Relaxed surfaces of ZrSn2O6 (Cmmm)

Miller indices refer to the conventional cell with roughly a = 20.4 Å, b = 6.8 Å, c = 3.2 Å. A slab's termination, or an adsorbate's site, needn't be the most stable one. Unless it was free, the lattice is the bulk crystal's, which may come from another functional.

A (100) slab (12 O, 4 Sn and 2 Zr atoms), relaxed in r2SCAN with the first 6 atoms held:
18
Lattice="3.2177 0 0 0 6.7891 0 0 0 24.4194" pbc="T T F"
O 0 3.395 10.845
Sn 0 0 12.176
O 1.609 1.319 12.172
Sn 1.609 3.395 12.15
O 1.609 5.471 12.172
O 0 3.395 13.464
O 0 0 7.501
O 1.609 2.141 8.627
O 1.609 4.649 8.627
Sn 1.609 0 8.668
Sn 0 3.395 8.848
O 0 0 10.112
O 0 0 14.208
Zr 0 3.395 15.458
Zr 1.609 0 15.728
O 1.609 2.141 15.732
O 1.609 4.648 15.732
O 0 0 16.869

A (010) slab (36 O, 12 Sn and 6 Zr atoms), relaxed in r2SCAN:
54
Lattice="3.2177 0 0 0 20.382 0 0 0 24.4262" pbc="T T F"
O 1.609 0 7.475
O 1.609 6.746 7.538
O 1.609 13.636 7.538
Zr 0 0 8.616
O 0 2.182 8.62
O 0 8.92 8.648
O 0 11.462 8.648
O 0 18.2 8.62
O 0 4.68 8.737
Sn 0 6.799 8.7
Sn 0 13.583 8.7
O 0 15.702 8.737
Sn 1.609 3.429 8.917
Zr 1.609 10.191 8.888
Sn 1.609 16.953 8.917
O 1.609 0 10.127
O 1.609 6.827 10.163
O 1.609 13.555 10.163
O 1.609 3.399 10.909
O 1.609 10.191 10.87
O 1.609 16.983 10.909
Zr 1.609 0 12.213
O 0 1.374 12.213
Sn 0 3.393 12.213
O 0 5.43 12.213
Sn 1.609 6.765 12.213
O 0 8.129 12.213
Zr 0 10.191 12.213
O 0 12.253 12.213
Sn 1.609 13.617 12.213
O 0 14.952 12.213
Sn 0 16.989 12.213
O 0 19.008 12.213
O 1.609 3.399 13.517
O 1.609 16.983 13.517
O 1.609 10.191 13.556
O 1.609 0 14.299
O 1.609 6.827 14.264
O 1.609 13.555 14.264
Sn 1.609 3.429 15.509
Zr 1.609 10.191 15.538
Sn 1.609 16.953 15.509
O 0 4.68 15.689
Sn 0 6.799 15.726
Sn 0 13.583 15.726
O 0 15.702 15.689
Zr 0 0 15.81
O 0 2.182 15.806
O 0 8.92 15.778
O 0 11.462 15.778
O 0 18.2 15.806
O 1.609 6.746 16.889
O 1.609 13.636 16.889
O 1.609 0 16.951

A (100) slab (12 O, 4 Sn and 2 Zr atoms), relaxed in r2SCAN:
18
Lattice="3.2177 0 0 0 6.7891 0 0 0 24.4655" pbc="T T F"
O 0 0 7.487
Sn 1.609 0 8.654
O 1.609 2.14 8.662
O 1.609 4.649 8.662
Sn 0 3.395 8.894
O 0 0 10.125
O 0 3.395 10.891
Zr 0 0 12.233
O 1.609 1.341 12.233
Zr 1.609 3.395 12.233
O 1.609 5.448 12.233
O 0 3.395 13.574
O 0 0 14.341
Sn 0 3.395 15.572
Sn 1.609 0 15.811
O 1.609 2.14 15.804
O 1.609 4.649 15.804
O 0 0 16.978

A (310) slab (36 O, 12 Sn and 6 Zr atoms), relaxed in r2SCAN with the first 24 atoms held:
54
Lattice="3.2177 0 0 0 14.407 0 0 0 28.893" pbc="T T F"
O 1.609 0.93 11.781
O 1.609 5.74 11.777
O 1.609 10.531 11.788
O 0 3.349 12.302
O 0 8.147 12.307
O 0 12.912 12.344
Sn 1.609 7.223 13.229
Zr 1.609 2.399 13.251
Sn 1.609 11.983 13.272
O 0 1.45 14.199
O 0 6.294 14.158
O 0 11.059 14.195
O 1.609 3.869 14.721
O 1.609 8.675 14.713
O 1.609 13.466 14.725
Sn 0 9.604 15.649
Zr 0 4.799 15.652
Sn 0 14.4 15.655
O 1.609 0.923 16.591
O 1.609 5.729 16.583
O 1.609 10.539 16.579
O 0 3.304 17.146
O 0 8.148 17.105
O 0 12.946 17.109
O 0 3.129 7.396
O 0 7.881 7.447
O 0 12.585 7.394
Sn 1.609 2.532 8.428
Zr 1.609 12.047 8.414
Sn 1.609 7.276 8.478
O 0 1.398 9.3
O 0 6.145 9.315
O 0 10.895 9.317
O 1.609 13.44 9.883
O 1.609 3.845 9.962
O 1.609 8.6 9.996
Zr 0 0.003 10.841
Sn 0 4.819 10.86
Sn 0 9.604 10.855
Sn 1.609 12.016 18.005
Sn 1.609 2.37 18.059
Zr 1.609 7.23 18.092
O 0 11.05 18.936
O 0 1.393 18.956
O 0 6.203 18.977
O 1.609 3.711 19.593
O 1.609 8.551 19.646
O 1.609 13.329 19.557
Sn 0 0.024 20.439
Sn 0 4.823 20.454
Zr 0 9.761 20.493
O 1.609 0.589 21.486
O 1.609 5.403 21.5
O 1.609 10.372 21.473

A (110) slab (24 O, 8 Sn and 4 Zr atoms), relaxed in r2SCAN with the first 16 atoms held:
36
Lattice="3.2177 0 0 0 10.7415 0 0 0 28.4845" pbc="T T F"
O 0 2.346 11.792
O 1.609 8.167 12.041
Zr 1.609 1.073 12.216
O 1.609 4.72 12.391
O 0 10.541 12.64
Sn 0 8.587 13.291
O 0 6.636 13.941
O 1.609 1.73 14.188
Sn 1.609 5.397 14.354
O 1.609 9 14.543
O 0 4.151 14.769
Zr 0 2.146 15.437
O 0 0.14 16.105
O 1.609 6.032 16.33
Sn 1.609 9.635 16.52
O 1.609 2.561 16.685
O 0 4.463 7.346
O 1.609 10.303 7.768
Sn 1.609 3.405 7.938
O 0 2.045 8.197
Zr 0 0.022 8.803
O 0 8.59 9.495
O 1.609 3.927 9.912
Sn 1.609 7.535 10.152
O 1.609 0.391 10.291
O 0 6.226 10.403
Sn 0 4.272 11.161
O 0 8.441 16.924
Sn 0 6.517 17.675
O 0 4.424 18.39
O 1.609 10.41 18.436
Zr 1.609 3.194 18.565
O 1.609 6.833 18.817
O 0 2.036 19.324
Sn 0 0.015 19.794
O 1.609 10.691 20.979
